Relaxed crystal structures

Pt3Ge (I4/mcm), relaxed in r2SCAN:
{"group": "I4/mcm", "cell": {"a": 5.531, "c": 7.988}, "sites": [["Ge", "4b", 0, 0.5, 0.25], ["Pt", "4a", 0, 0, 0.25], ["Pt", "8h", 0.1914, 0.6914, 0]]}

Pt3Sb (I4/mmm), relaxed in r2SCAN:
{"group": "I4/mmm", "cell": {"a": 3.951, "c": 17.228}, "sites": [["Sb", "4e", 0, 0, 0.1359], ["Pt", "4c", 0, 0.5, 0], ["Pt", "4d", 0, 0.5, 0.25], ["Pt", "4e", 0, 0, 0.3865]]}

Pt3Si (C2/m), relaxed in r2SCAN:
{"group": "C2/m", "cell": {"a": 7.685, "b": 7.859, "c": 5.39, "beta": 132.97}, "sites": [["Si", "4i", 0.2121, 0, 0.4207], ["Pt", "4g", 0, 0.2259, 0], ["Pt", "4h", 0, 0.3173, 0.5], ["Pt", "4i", 0.2152, 0, 0.8581]]}

Pt3B (Cm), relaxed in r2SCAN:
{"group": "Cm", "cell": {"a": 4.867, "b": 8.398, "c": 5.545, "beta": 106.42}, "sites": [["B", "4b", 0, 0.3358, 0], ["Pt", "2a", 0.4154, 0, 0.2711], ["Pt", "4b", 0.9167, 0.1665, 0.2704], ["Pt", "2a", 0.2417, 0, 0.7269], ["Pt", "4b", 0.7483, 0.1668, 0.7331]]}

Pt3B (C2/m), relaxed in r2SCAN:
{"group": "C2/m", "cell": {"a": 5.516, "b": 9.647, "c": 4.532, "beta": 113.56}, "sites": [["B", "4g", 0, 0.3335, 0], ["Pt", "4i", 0.7576, 0, 0.2519], ["Pt", "8j", 0.2472, 0.1643, 0.2545]]}

Pt3B (P-31m), relaxed in r2SCAN:
{"group": "P-31m", "cell": {"a": 4.938, "c": 5.143}, "sites": [["B", "2c", "1/3", "2/3", 0], ["Pt", "6k", 0.3297, 0, 0.264]]}
